Relaxed point defects in Sr5Sn2As6 (Pbam)

Each is one defect in a periodic cell, named by the atoms that it adds and removes. Nearby atoms may have rearranged, and its site needn't be the most stable one. Unless it was free, the lattice is the bulk crystal's, which may come from another functional.

One interstitial Sr atom (As36Sn12Sr31, charge +2), relaxed in r2SCAN+rVV10:
79
Lattice="-12.4707 0 0 0 0 -12.7452 0 -14.1188 0" pbc="T T T"
Sr -7.709 -3.621 -12.725
As -10.798 -2.76 -12.744
As -10.398 -12.976 -10.639
As -5.082 -12.685 -10.639
Sn -2.496 -12.615 -10.639
Sr -7.733 -11.519 -10.648
As -11.511 -8.52 -10.644
Sn -8.942 -8.418 -10.643
As -4.104 -8.159 -10.642
As -8.339 -5.916 -10.641
Sn -3.538 -5.583 -10.636
As -0.927 -5.632 -10.641
Sn -9.784 -1.417 -10.64
As -7.179 -1.183 -10.641
As -2.053 -1.085 -10.633
Sr -7.709 -3.617 -8.561
As -1.599 -11.346 -8.455
Sr -10.987 -10.691 -8.452
Sr -4.622 -10.445 -8.46
Sr -1.607 -7.998 -8.498
Sr -6.195 -7.03 -8.508
Sr -10.865 -6.069 -8.509
As -4.57 -4.272 -8.529
Sr -1.479 -3.427 -8.524
As -10.799 -2.758 -8.535
Sr -4.536 -0.973 -8.525
Sr -12.453 -0.014 -8.483
As -7.863 -9.753 -8.4
Sr -7.822 -13.396 -8.077
Sn -2.659 -12.68 -6.364
As -5.266 -12.64 -6.373
As -11.528 -8.488 -6.376
As -4.1 -8.133 -6.386
As -8.351 -5.95 -6.41
Sn -3.554 -5.56 -6.391
As -0.947 -5.607 -6.391
Sn -9.809 -1.548 -6.353
As -2.124 -1.121 -6.388
As -10.35 -13.075 -6.348
Sn -8.941 -8.477 -6.316
As -7.178 -1.606 -6.328
Sr -7.842 -13.193 -4.267
As -1.64 -11.364 -4.264
Sr -10.97 -10.728 -4.272
Sr -4.71 -10.451 -4.26
As -7.877 -9.835 -4.274
Sr -1.619 -8.017 -4.263
Sr -6.208 -7.064 -4.267
Sr -10.908 -6.073 -4.276
As -4.603 -4.291 -4.267
Sr -7.77 -3.755 -4.269
Sr -1.538 -3.428 -4.266
As -10.868 -2.817 -4.267
Sr -4.622 -0.993 -4.263
Sr -0.016 -0.029 -4.268
As -10.348 -13.078 -2.185
Sn -2.654 -12.681 -2.161
As -5.261 -12.644 -2.15
As -11.527 -8.493 -2.169
Sn -8.942 -8.475 -2.231
As -7.177 -1.607 -2.211
Sn -9.807 -1.549 -2.182
As -4.097 -8.135 -2.144
As -8.351 -5.949 -2.13
Sn -3.553 -5.563 -2.147
As -0.945 -5.606 -2.144
As -2.117 -1.121 -2.138
Sr -7.807 -13.408 -0.458
As -7.86 -9.75 -0.151
As -1.589 -11.343 -0.074
Sr -10.98 -10.693 -0.096
Sr -4.615 -10.446 -0.067
Sr -1.596 -7.999 -0.027
Sr -6.196 -7.031 -0.031
Sr -10.863 -6.071 -0.045
As -4.566 -4.277 -0.004
Sr -1.475 -3.424 -0.005
Sr -4.523 -0.977 0.001
Sr -12.453 -0.014 -0.043

One interstitial Sn atom (As36Sn13Sr30, charge +4), loosely relaxed in r2SCAN+rVV10:
79
Lattice="-12.4707 0 0 0 0 -12.7452 0 -14.1188 0" pbc="T T T"
As -10.775 -2.678 -12.718
As -11.54 -8.412 -10.652
As -10.012 -12.864 -10.646
As -5.392 -12.933 -10.632
Sn -2.605 -12.531 -10.637
Sn -7.646 -11.332 -10.642
Sn -8.974 -8.363 -10.645
As -4.11 -8.196 -10.641
As -8.319 -5.889 -10.648
As -0.928 -5.651 -10.643
Sn -3.54 -5.615 -10.646
Sn -9.632 -1.44 -10.633
As -7.038 -1.44 -10.637
As -2.175 -0.992 -10.637
As -10.78 -2.684 -8.554
Sr -12.464 -14.092 -8.479
As -1.608 -11.324 -8.472
Sr -10.959 -10.635 -8.489
Sr -4.674 -10.474 -8.466
As -7.855 -9.781 -8.503
Sr -1.633 -8.022 -8.516
Sr -6.181 -7.045 -8.526
Sr -10.875 -6.021 -8.531
As -4.543 -4.319 -8.517
Sr -7.695 -3.665 -8.51
Sr -1.467 -3.432 -8.531
Sr -4.553 -1.081 -8.401
Sr -7.784 -13.397 -8.169
As -10.337 -13.024 -6.381
As -5.256 -12.679 -6.388
Sn -2.652 -12.673 -6.377
As -11.596 -8.431 -6.393
As -4.109 -8.176 -6.398
As -8.364 -5.985 -6.424
Sn -3.543 -5.607 -6.388
As -0.919 -5.637 -6.392
Sn -9.795 -1.495 -6.352
As -2.073 -1.112 -6.391
Sn -9.025 -8.477 -6.269
As -7.175 -1.595 -6.318
Sr -7.848 -13.178 -4.265
As -1.657 -11.366 -4.268
Sr -11.007 -10.716 -4.268
Sr -4.74 -10.483 -4.265
As -7.925 -9.83 -4.267
Sr -1.67 -8.07 -4.272
Sr -6.217 -7.091 -4.273
Sr -10.935 -6.008 -4.279
As -4.577 -4.322 -4.27
Sr -7.753 -3.747 -4.27
Sr -1.521 -3.417 -4.274
As -10.846 -2.781 -4.267
Sr -4.615 -0.989 -4.26
Sr -12.464 -0.007 -4.266
Sn -9.025 -8.46 -2.274
As -10.339 -13.03 -2.16
Sn -2.649 -12.677 -2.158
Sn -3.54 -5.606 -2.156
As -7.171 -1.586 -2.214
Sn -9.791 -1.5 -2.183
As -5.252 -12.671 -2.142
As -11.596 -8.415 -2.149
As -4.104 -8.174 -2.149
As -8.353 -5.972 -2.124
As -0.912 -5.632 -2.149
As -2.069 -1.119 -2.133
Sr -7.798 -13.389 -0.365
Sr -12.463 -14.092 -0.056
As -1.605 -11.326 -0.06
Sr -10.955 -10.641 -0.068
Sr -4.678 -10.469 -0.064
Sr -4.554 -1.066 -0.124
As -7.859 -9.797 -0.048
Sr -1.634 -8.024 -0.018
Sr -6.178 -7.05 -0.02
Sr -10.879 -6.012 -0.022
As -4.543 -4.317 -0.028
Sr -7.69 -3.663 -0.03
Sr -1.47 -3.429 -0.004

One interstitial Sn atom (As36Sn13Sr30, charge +2), relaxed in r2SCAN+rVV10:
79
Lattice="-12.4707 0 0 0 0 -12.7452 0 -14.1188 0" pbc="T T T"
Sn -2.497 -12.609 -10.653
As -10.279 -13.001 -10.649
As -5.162 -12.648 -10.643
Sn -7.527 -11.286 -10.629
As -11.528 -8.482 -10.637
Sn -8.958 -8.407 -10.628
As -4.114 -8.168 -10.641
As -8.336 -5.912 -10.638
Sn -3.55 -5.592 -10.642
As -0.939 -5.637 -10.644
Sn -9.731 -1.478 -10.64
As -7.132 -1.498 -10.635
As -2.078 -1.073 -10.644
As -1.581 -11.338 -8.485
Sr -10.926 -10.691 -8.482
Sr -4.628 -10.448 -8.458
Sr -1.611 -8.009 -8.505
Sr -6.2 -7.04 -8.508
Sr -10.877 -6.058 -8.508
As -4.568 -4.29 -8.523
Sr -7.715 -3.66 -8.506
Sr -1.481 -3.425 -8.522
As -10.8 -2.752 -8.527
Sr -4.556 -0.996 -8.509
Sr -12.44 -0.01 -8.494
As -7.847 -9.784 -8.418
Sr -7.852 -13.386 -8.283
As -10.342 -13.048 -6.371
As -5.266 -12.666 -6.407
Sn -2.657 -12.68 -6.396
As -11.549 -8.485 -6.381
As -4.11 -8.146 -6.388
As -8.368 -5.951 -6.389
Sn -3.555 -5.573 -6.388
As -0.948 -5.622 -6.393
Sn -9.802 -1.514 -6.36
As -2.105 -1.12 -6.397
Sn -8.978 -8.462 -6.277
As -7.184 -1.546 -6.342
Sr -7.844 -13.18 -4.271
As -1.653 -11.368 -4.28
Sr -10.986 -10.725 -4.265
Sr -4.729 -10.476 -4.274
As -7.895 -9.828 -4.259
Sr -1.645 -8.029 -4.266
Sr -6.214 -7.065 -4.268
Sr -10.934 -6.036 -4.275
As -4.6 -4.291 -4.271
Sr -7.753 -3.705 -4.271
Sr -1.526 -3.427 -4.266
As -10.854 -2.792 -4.266
Sr -4.622 -0.986 -4.273
Sr -0.003 -0.019 -4.274
As -10.341 -13.05 -2.175
Sn -2.662 -12.671 -2.158
As -11.552 -8.466 -2.153
Sn -8.979 -8.461 -2.25
As -4.11 -8.143 -2.155
Sn -3.554 -5.572 -2.155
As -7.175 -1.554 -2.189
Sn -9.795 -1.518 -2.178
As -5.271 -12.663 -2.144
As -8.365 -5.951 -2.147
As -0.947 -5.625 -2.146
As -2.11 -1.113 -2.144
Sr -7.876 -13.386 -0.256
As -1.573 -11.338 -0.071
Sr -10.927 -10.686 -0.05
Sr -4.63 -10.448 -0.087
As -7.849 -9.778 -0.085
Sr -12.437 -0.013 -0.055
Sr -1.618 -8.018 -0.027
Sr -6.199 -7.04 -0.027
Sr -10.879 -6.055 -0.026
As -4.568 -4.291 -0.018
Sr -7.717 -3.659 -0.027
Sr -1.482 -3.423 -0.018
As -10.796 -2.753 -0.008
Sr -4.568 -0.987 -0.038

One interstitial Sn atom (As36Sn13Sr30, charge +3, atomic moments summing to 0.5 μB), loosely relaxed in r2SCAN+rVV10:
79
Lattice="-12.4707 0 0 0 0 -12.7452 0 -14.1188 0" pbc="T T T"
As -10.794 -2.718 -12.735
As -10.13 -12.921 -10.648
As -5.286 -12.847 -10.642
Sn -2.565 -12.558 -10.644
Sn -7.673 -11.338 -10.634
As -11.521 -8.474 -10.644
Sn -8.963 -8.369 -10.638
As -4.123 -8.181 -10.642
As -8.326 -5.889 -10.644
Sn -3.546 -5.599 -10.644
As -0.941 -5.636 -10.642
Sn -9.689 -1.464 -10.638
As -7.101 -1.434 -10.637
As -2.111 -1.019 -10.639
Sr -12.437 -14.111 -8.482
As -1.597 -11.334 -8.48
Sr -10.943 -10.661 -8.476
Sr -4.664 -10.476 -8.483
As -7.856 -9.762 -8.479
Sr -1.632 -8.006 -8.508
Sr -6.192 -7.037 -8.515
Sr -10.878 -6.048 -8.517
As -4.565 -4.3 -8.521
Sr -7.714 -3.656 -8.512
Sr -1.476 -3.431 -8.524
As -10.8 -2.722 -8.542
Sr -4.551 -1.044 -8.452
Sr -7.791 -13.404 -8.209
As -10.328 -13.035 -6.373
As -5.261 -12.672 -6.393
Sn -2.657 -12.674 -6.382
As -11.564 -8.468 -6.383
As -4.119 -8.164 -6.396
As -8.361 -5.968 -6.411
Sn -3.555 -5.59 -6.39
As -0.944 -5.627 -6.391
Sn -9.8 -1.508 -6.363
As -2.082 -1.111 -6.398
Sn -8.995 -8.469 -6.272
As -7.179 -1.574 -6.323
Sr -7.837 -13.172 -4.271
As -1.646 -11.367 -4.275
Sr -10.99 -10.712 -4.268
Sr -4.722 -10.477 -4.271
As -7.897 -9.834 -4.266
Sr -1.659 -8.044 -4.266
Sr -6.214 -7.075 -4.27
Sr -10.928 -6.034 -4.28
As -4.589 -4.305 -4.269
Sr -7.753 -3.739 -4.268
Sr -1.522 -3.418 -4.27
As -10.842 -2.782 -4.264
Sr -4.611 -0.985 -4.266
Sr -12.467 -0.015 -4.269
Sn -8.993 -8.465 -2.264
As -10.329 -13.037 -2.17
Sn -2.654 -12.671 -2.161
As -11.563 -8.454 -2.157
As -0.94 -5.623 -2.15
As -7.17 -1.571 -2.208
Sn -9.791 -1.508 -2.172
As -5.258 -12.664 -2.148
As -4.115 -8.164 -2.145
As -8.354 -5.965 -2.131
Sn -3.553 -5.591 -2.15
As -2.083 -1.109 -2.134
Sr -7.8 -13.39 -0.336
Sr -12.437 -14.108 -0.058
As -1.592 -11.332 -0.062
Sr -10.941 -10.657 -0.07
Sr -4.664 -10.473 -0.054
As -7.856 -9.775 -0.051
Sr -4.558 -1.036 -0.084
Sr -1.631 -8.007 -0.018
Sr -6.19 -7.041 -0.026
Sr -10.877 -6.043 -0.035
As -4.564 -4.299 -0.021
Sr -7.709 -3.653 -0.023
Sr -1.474 -3.427 -0.011

One interstitial Sn atom (As36Sn13Sr30, charge +1, atomic moments summing to 0.5 μB), loosely relaxed in r2SCAN+rVV10:
79
Lattice="-12.4707 0 0 0 0 -12.7452 0 -14.1188 0" pbc="T T T"
As -10.373 -13.023 -10.645
As -5.111 -12.746 -10.649
Sn -2.465 -12.591 -10.645
Sn -7.346 -11.289 -10.647
As -11.511 -8.514 -10.639
Sn -8.927 -8.441 -10.634
As -4.107 -8.156 -10.639
As -8.341 -5.919 -10.638
Sn -3.546 -5.588 -10.642
As -0.935 -5.628 -10.641
Sn -9.767 -1.466 -10.64
As -7.158 -1.496 -10.637
As -2.092 -1.075 -10.641
As -1.562 -11.327 -8.459
Sr -10.911 -10.697 -8.482
Sr -4.633 -10.458 -8.495
As -7.839 -9.773 -8.459
Sr -1.596 -8.009 -8.498
Sr -6.212 -7.043 -8.505
Sr -10.865 -6.079 -8.512
As -4.575 -4.288 -8.527
Sr -7.728 -3.659 -8.508
Sr -1.484 -3.417 -8.524
As -10.807 -2.764 -8.517
Sr -4.57 -1.001 -8.503
Sr -12.45 -0.009 -8.498
Sr -7.898 -13.373 -8.336
As -10.348 -13.053 -6.366
As -5.274 -12.656 -6.415
Sn -2.663 -12.666 -6.392
As -11.552 -8.485 -6.372
As -4.113 -8.147 -6.391
As -8.374 -5.938 -6.38
Sn -3.561 -5.571 -6.39
As -0.957 -5.608 -6.396
Sn -9.805 -1.516 -6.358
As -7.188 -1.528 -6.352
As -2.117 -1.113 -6.39
Sn -8.962 -8.475 -6.292
Sr -7.845 -13.172 -4.274
As -1.654 -11.362 -4.275
Sr -10.986 -10.715 -4.27
Sr -4.735 -10.471 -4.273
As -7.9 -9.817 -4.27
Sr -1.639 -8.017 -4.263
Sr -6.226 -7.062 -4.268
Sr -10.913 -6.062 -4.276
As -4.602 -4.286 -4.267
Sr -7.754 -3.692 -4.272
Sr -1.528 -3.425 -4.267
As -10.859 -2.797 -4.267
Sr -4.626 -0.971 -4.27
Sr -0.008 -0.017 -4.271
As -10.347 -13.054 -2.178
Sn -2.663 -12.664 -2.153
As -11.55 -8.479 -2.163
Sn -8.961 -8.474 -2.247
As -8.371 -5.937 -2.152
Sn -9.8 -1.519 -2.18
As -7.181 -1.536 -2.182
As -5.274 -12.653 -2.13
As -4.112 -8.147 -2.146
Sn -3.56 -5.572 -2.147
As -0.955 -5.61 -2.141
As -2.117 -1.112 -2.148
Sr -7.905 -13.375 -0.213
As -1.559 -11.327 -0.086
Sr -10.911 -10.696 -0.053
As -7.837 -9.763 -0.07
Sr -4.629 -10.456 -0.047
Sr -1.596 -8.009 -0.026
Sr -6.207 -7.039 -0.027
Sr -10.862 -6.077 -0.031
As -4.574 -4.287 -0.011
Sr -7.728 -3.658 -0.027
Sr -1.484 -3.416 -0.011
As -10.805 -2.764 -0.016
Sr -4.575 -0.999 -0.043
Sr -12.45 -0.009 -0.045

As in place of one Sr atom (As37Sn12Sr29, charge +1), loosely relaxed in r2SCAN+rVV10:
78
Lattice="-12.4707 0 0 0 0 -12.7452 0 -14.1188 0" pbc="T T T"
As -11.507 -10.594 -12.74
Sr -4.732 -10.43 -12.743
As -7.854 -9.852 -12.743
Sr -1.672 -7.94 -12.739
Sr -1.461 -3.369 -12.743
As -11.622 -8.868 -10.878
As -5.194 -12.656 -10.652
Sn -8.96 -8.615 -10.692
As -10.326 -13.046 -10.576
Sn -2.592 -12.622 -10.567
As -4.132 -8.147 -10.618
As -8.495 -6.027 -10.615
Sn -3.525 -5.596 -10.619
As -0.891 -5.593 -10.602
Sn -9.785 -1.478 -10.6
As -7.165 -1.428 -10.627
As -2.068 -1.061 -10.638
Sr -7.845 -13.18 -8.486
Sr -10.954 -10.783 -8.478
Sr -4.733 -10.476 -8.496
As -7.918 -9.832 -8.524
Sr -1.673 -8.045 -8.477
Sr -6.266 -7.066 -8.51
As -4.591 -4.296 -8.523
Sr -7.737 -3.644 -8.519
Sr -1.513 -3.405 -8.486
As -10.824 -2.796 -8.485
Sr -4.618 -0.961 -8.508
Sr -12.449 -0.023 -8.483
As -1.62 -11.333 -8.445
Sr -10.868 -6.006 -8.424
As -10.318 -13.065 -6.378
As -5.297 -12.655 -6.372
Sn -2.692 -12.652 -6.373
As -11.524 -8.509 -6.368
Sn -8.909 -8.534 -6.37
As -4.156 -8.154 -6.371
As -8.351 -5.959 -6.375
Sn -3.597 -5.584 -6.372
As -0.988 -5.633 -6.371
Sn -9.775 -1.515 -6.375
As -7.171 -1.499 -6.375
As -2.143 -1.098 -6.371
Sr -7.847 -13.182 -4.26
As -1.62 -11.334 -4.304
Sr -10.95 -10.791 -4.278
Sr -1.67 -8.046 -4.255
Sr -10.872 -5.992 -4.335
Sr -1.514 -3.402 -4.255
As -10.824 -2.791 -4.262
Sr -12.447 -0.021 -4.264
Sr -4.733 -10.474 -4.244
As -7.917 -9.832 -4.221
Sr -6.266 -7.066 -4.235
As -4.591 -4.295 -4.219
Sr -7.738 -3.644 -4.231
Sr -4.62 -0.96 -4.234
As -10.327 -13.043 -2.168
Sn -2.592 -12.622 -2.178
As -5.197 -12.657 -2.092
As -4.129 -8.147 -2.123
As -8.498 -6.032 -2.137
Sn -3.523 -5.597 -2.128
As -0.886 -5.593 -2.142
Sn -9.784 -1.475 -2.146
As -7.166 -1.434 -2.123
As -2.067 -1.057 -2.104
Sn -8.968 -8.622 -2.049
As -11.629 -8.904 -1.871
Sr -12.342 -13.965 0.001
Sr -7.98 -13.069 -0.001
As -1.573 -11.186 0
Sr -6.278 -7.047 0
Sr -10.885 -6.078 -0.007
As -4.553 -4.306 -0.001
Sr -7.755 -3.624 -0.002
As -10.807 -2.749 -0.001
Sr -4.626 -0.925 0.001

As in place of one Sr atom (As37Sn12Sr29, charge -1), loosely relaxed in r2SCAN+rVV10:
78
Lattice="-12.4707 0 0 0 0 -12.7452 0 -14.1188 0" pbc="T T T"
Sr -12.393 -13.914 -12.743
As -11.673 -10.03 -12.732
As -7.789 -9.806 -12.739
Sr -1.699 -7.977 -12.743
As -10.828 -2.758 -12.742
As -11.464 -8.562 -10.739
As -10.335 -13.083 -10.583
As -5.359 -12.68 -10.61
Sn -2.73 -12.67 -10.643
Sn -8.829 -8.58 -10.642
As -4.118 -8.148 -10.608
As -8.361 -5.974 -10.609
Sn -3.549 -5.576 -10.618
As -0.937 -5.609 -10.615
Sn -9.793 -1.501 -10.594
As -7.178 -1.471 -10.614
As -2.132 -1.118 -10.623
Sr -10.946 -10.771 -8.556
Sr -7.855 -13.199 -8.495
As -1.645 -11.38 -8.517
Sr -4.727 -10.507 -8.506
As -7.858 -9.862 -8.472
Sr -1.64 -8.055 -8.492
Sr -6.238 -7.074 -8.491
Sr -10.84 -6.085 -8.482
As -4.595 -4.3 -8.491
Sr -7.742 -3.661 -8.501
Sr -1.51 -3.428 -8.488
As -10.833 -2.83 -8.475
Sr -4.619 -0.967 -8.512
Sr -0.007 -0.038 -8.513
As -10.369 -13.051 -6.373
As -5.26 -12.683 -6.382
Sn -2.653 -12.653 -6.383
As -11.505 -8.572 -6.366
Sn -8.892 -8.577 -6.363
As -4.12 -8.172 -6.375
As -8.366 -5.992 -6.368
As -0.959 -5.657 -6.373
Sn -3.565 -5.6 -6.378
Sn -9.811 -1.509 -6.37
As -7.2 -1.486 -6.371
As -2.132 -1.117 -6.373
Sr -7.858 -13.201 -4.256
Sr -4.724 -10.507 -4.255
As -7.851 -9.874 -4.261
Sr -6.24 -7.083 -4.253
Sr -10.847 -6.082 -4.265
As -4.596 -4.301 -4.26
Sr -1.509 -3.424 -4.258
As -10.831 -2.828 -4.263
As -1.649 -11.387 -4.237
Sr -10.947 -10.772 -4.18
Sr -1.641 -8.058 -4.249
Sr -7.741 -3.657 -4.241
Sr -4.615 -0.967 -4.237
Sr -0.01 -0.038 -4.233
As -10.338 -13.079 -2.164
As -5.357 -12.671 -2.153
Sn -2.731 -12.673 -2.109
Sn -8.823 -8.581 -2.095
As -4.119 -8.149 -2.138
As -8.36 -5.973 -2.134
Sn -3.55 -5.577 -2.134
As -0.937 -5.612 -2.136
Sn -9.793 -1.498 -2.144
As -7.18 -1.471 -2.125
As -2.133 -1.122 -2.124
As -11.454 -8.581 -1.983
Sr -8.001 -13.037 -0.001
As -1.62 -11.296 -0.005
Sr -4.712 -10.506 -0.004
Sr -6.215 -7.041 0
Sr -10.846 -6.052 -0.002
As -4.57 -4.283 -0.004
Sr -7.747 -3.636 0.001
Sr -1.482 -3.36 -0.002
Sr -4.662 -0.922 -0.004

As in place of one Sr atom (As37Sn12Sr29, charge -3), loosely relaxed in r2SCAN+rVV10:
78
Lattice="-12.4707 0 0 0 0 -12.7452 0 -14.1188 0" pbc="T T T"
Sr -12.446 -14.04 -12.672
Sr -8.01 -13.022 -12.696
Sr -4.601 -10.514 -12.694
Sr -1.475 -8.063 -12.743
Sr -6.197 -7.05 -12.717
Sr -10.786 -5.986 -12.711
Sr -7.731 -3.625 -12.742
Sr -1.483 -3.402 -12.693
As -10.81 -2.783 -12.723
Sr -4.656 -0.9 -12.713
Sn -2.773 -12.664 -10.715
Sn -8.967 -8.581 -10.706
As -10.367 -13.116 -10.56
As -5.472 -12.647 -10.559
As -11.563 -8.214 -10.589
As -4.074 -8.16 -10.608
As -8.318 -5.991 -10.608
As -0.927 -5.701 -10.584
Sn -3.549 -5.576 -10.616
Sn -9.802 -1.535 -10.575
As -7.191 -1.509 -10.584
As -2.193 -1.187 -10.556
Sr -11.029 -10.686 -8.663
Sr -7.901 -13.194 -8.478
As -1.699 -11.415 -8.524
Sr -4.753 -10.53 -8.489
As -7.91 -9.864 -8.53
Sr -1.607 -8.084 -8.476
Sr -6.244 -7.105 -8.52
As -4.614 -4.311 -8.466
Sr -7.745 -3.673 -8.473
Sr -1.525 -3.451 -8.472
Sr -4.633 -0.938 -8.491
Sr -0.04 -0.031 -8.484
Sr -10.833 -6.068 -8.438
As -10.843 -2.823 -8.45
Sn -2.656 -12.641 -6.371
Sn -8.891 -8.591 -6.388
As -11.499 -8.538 -6.381
As -4.126 -8.188 -6.369
As -8.315 -6.01 -6.36
As -0.981 -5.659 -6.355
Sn -3.585 -5.612 -6.361
As -7.216 -1.464 -6.352
As -10.376 -13.034 -6.347
As -5.278 -12.682 -6.332
Sn -9.829 -1.508 -6.347
As -2.136 -1.114 -6.33
As -1.627 -11.369 -4.266
Sr -10.806 -6.098 -4.308
As -10.828 -2.893 -4.306
Sr -7.898 -13.177 -4.187
Sr -10.984 -10.689 -4.197
Sr -4.706 -10.497 -4.229
As -7.855 -9.862 -4.25
Sr -1.622 -8.039 -4.244
Sr -6.217 -7.075 -4.243
As -4.594 -4.295 -4.244
Sr -7.736 -3.632 -4.218
Sr -1.494 -3.425 -4.246
Sr -4.615 -0.945 -4.189
Sr -12.429 -0.038 -4.185
Sn -9.831 -1.442 -2.158
As -5.249 -12.637 -2.099
Sn -2.607 -12.616 -2.104
Sn -8.788 -8.536 -2.096
As -11.409 -8.371 -2.102
As -4.078 -8.155 -2.111
As -8.302 -5.939 -2.13
Sn -3.54 -5.579 -2.114
As -0.923 -5.607 -2.116
As -7.175 -1.452 -2.099
As -2.11 -1.113 -2.09
As -10.478 -12.856 -2.035
As -11.446 -10.588 -0.922
As -1.245 -11.229 -0.218
As -7.754 -9.8 -0.018
As -4.583 -4.273 -0.009

As in place of one Sr atom (As37Sn12Sr29, charge -2, atomic moments summing to 0.5 μB), loosely relaxed in r2SCAN+rVV10:
78
Lattice="-12.4707 0 0 0 0 -12.7452 0 -14.1188 0" pbc="T T T"
Sr -12.421 -14.057 -12.69
Sr -8.024 -13.033 -12.72
Sr -4.643 -10.482 -12.739
As -7.785 -9.807 -12.743
Sr -1.501 -8.043 -12.719
Sr -6.208 -7.047 -12.726
Sr -10.803 -5.988 -12.695
Sr -7.726 -3.611 -12.729
Sr -1.479 -3.413 -12.708
As -10.801 -2.776 -12.714
Sr -4.652 -0.921 -12.744
Sn -8.977 -8.569 -10.685
As -10.363 -13.088 -10.569
As -5.333 -12.678 -10.623
Sn -2.677 -12.637 -10.649
As -11.568 -8.209 -10.576
As -4.081 -8.16 -10.61
As -8.318 -5.983 -10.61
As -0.933 -5.679 -10.583
Sn -3.55 -5.576 -10.626
Sn -9.793 -1.506 -10.572
As -7.172 -1.434 -10.59
As -2.144 -1.127 -10.591
Sr -11.012 -10.663 -8.648
Sr -7.89 -13.172 -8.469
As -1.659 -11.38 -8.487
Sr -4.738 -10.512 -8.506
As -7.901 -9.856 -8.522
Sr -1.601 -8.056 -8.466
Sr -6.248 -7.094 -8.513
As -4.604 -4.306 -8.48
Sr -7.733 -3.657 -8.489
Sr -1.512 -3.438 -8.483
As -10.83 -2.811 -8.459
Sr -4.627 -0.955 -8.497
Sr -0.002 -0.019 -8.475
Sr -10.828 -6.062 -8.427
As -5.288 -12.675 -6.361
Sn -2.674 -12.655 -6.377
Sn -8.894 -8.582 -6.377
As -11.501 -8.54 -6.353
As -4.13 -8.183 -6.37
As -8.319 -6.003 -6.359
Sn -3.585 -5.607 -6.365
As -0.981 -5.642 -6.357
As -7.206 -1.466 -6.353
As -2.136 -1.114 -6.352
As -10.359 -13.03 -6.344
Sn -9.817 -1.507 -6.348
As -1.633 -11.372 -4.289
Sr -10.82 -6.104 -4.292
As -10.828 -2.894 -4.306
Sr -7.893 -13.182 -4.19
Sr -10.99 -10.703 -4.177
Sr -4.719 -10.496 -4.246
As -7.877 -9.858 -4.229
Sr -1.629 -8.036 -4.246
Sr -6.233 -7.075 -4.236
As -4.594 -4.305 -4.239
Sr -7.737 -3.649 -4.222
Sr -1.499 -3.426 -4.249
Sr -4.627 -0.966 -4.215
Sr -12.431 -0.051 -4.207
Sn -2.622 -12.643 -2.156
Sn -9.809 -1.472 -2.163
As -5.25 -12.651 -2.113
Sn -8.828 -8.553 -2.07
As -4.083 -8.156 -2.121
As -8.351 -5.962 -2.122
Sn -3.536 -5.585 -2.111
As -0.917 -5.604 -2.12
As -7.162 -1.464 -2.108
As -2.108 -1.119 -2.101
As -10.494 -12.906 -2.047
As -11.47 -8.46 -2.026
As -11.469 -10.686 -0.825
As -1.366 -11.247 -0.206
As -4.583 -4.273 -0.014

Sr in place of one As atom (As35Sn12Sr31, charge +1), relaxed in r2SCAN+rVV10:
78
Lattice="-12.4707 0 0 0 0 -12.7452 0 -14.1188 0" pbc="T T T"
Sr -7.827 -13.101 -12.704
As -1.599 -11.348 -12.722
Sr -10.943 -10.733 -12.7
Sr -4.717 -10.465 -12.737
As -7.894 -9.772 -12.741
Sr -1.698 -8.05 -12.718
Sr -6.292 -7.052 -12.718
As -4.655 -4.31 -12.689
Sr -7.681 -3.562 -12.722
Sr -4.66 -0.884 -12.719
Sr -1.806 -3.362 -12.594
Sr -10.911 -6.536 -12.49
Sn -9.933 -1.677 -10.835
As -10.305 -13.093 -10.643
As -5.266 -12.631 -10.605
Sn -2.655 -12.614 -10.603
As -4.14 -8.169 -10.598
As -8.398 -5.979 -10.604
Sn -3.572 -5.625 -10.564
As -0.948 -5.583 -10.629
As -7.227 -1.423 -10.641
As -2.099 -1.057 -10.61
As -11.525 -8.655 -10.513
Sn -8.891 -8.581 -10.537
Sr -7.867 -13.224 -8.551
As -1.615 -11.349 -8.476
Sr -10.923 -10.797 -8.455
Sr -4.708 -10.478 -8.464
Sr -1.596 -8.044 -8.462
Sr -6.247 -7.054 -8.462
Sr -10.851 -6.068 -8.46
As -4.592 -4.289 -8.48
Sr -7.755 -3.612 -8.534
Sr -1.482 -3.408 -8.459
As -10.82 -2.784 -8.505
Sr -4.62 -0.955 -8.497
Sr -12.416 -0.028 -8.516
As -7.844 -9.857 -8.45
As -10.314 -13.05 -6.378
As -5.268 -12.653 -6.358
Sn -2.661 -12.632 -6.361
As -11.508 -8.509 -6.402
Sn -8.895 -8.52 -6.369
As -8.344 -5.948 -6.361
Sn -3.587 -5.597 -6.355
Sn -9.779 -1.5 -6.443
As -7.17 -1.452 -6.394
As -2.099 -1.073 -6.365
As -4.15 -8.153 -6.337
As -0.986 -5.64 -6.35
Sr -10.884 -6.177 -4.401
Sr -7.812 -13.126 -4.287
Sr -10.963 -10.676 -4.296
Sr -7.755 -3.585 -4.269
Sr -1.535 -3.378 -4.311
As -10.793 -2.714 -4.312
Sr -12.399 -14.097 -4.243
As -1.613 -11.346 -4.243
Sr -4.711 -10.462 -4.233
As -7.885 -9.746 -4.195
Sr -1.644 -8.033 -4.23
Sr -6.269 -7.015 -4.22
As -4.604 -4.261 -4.233
Sr -4.59 -0.925 -4.237
As -10.218 -12.772 -2.193
As -7.054 -1.435 -2.168
As -5.202 -12.647 -2.113
Sn -2.608 -12.635 -2.101
As -11.613 -8.584 -2.106
Sn -9.019 -8.499 -2.098
As -4.132 -8.109 -2.103
As -8.596 -5.834 -2.056
Sn -3.619 -5.545 -2.106
Sn -9.644 -1.154 -2.054
As -1.994 -1.129 -2.078
As -0.975 -5.509 -2.044
Sr -11.104 -3.734 -1.595
Sr -12.371 -14.077 -0.009
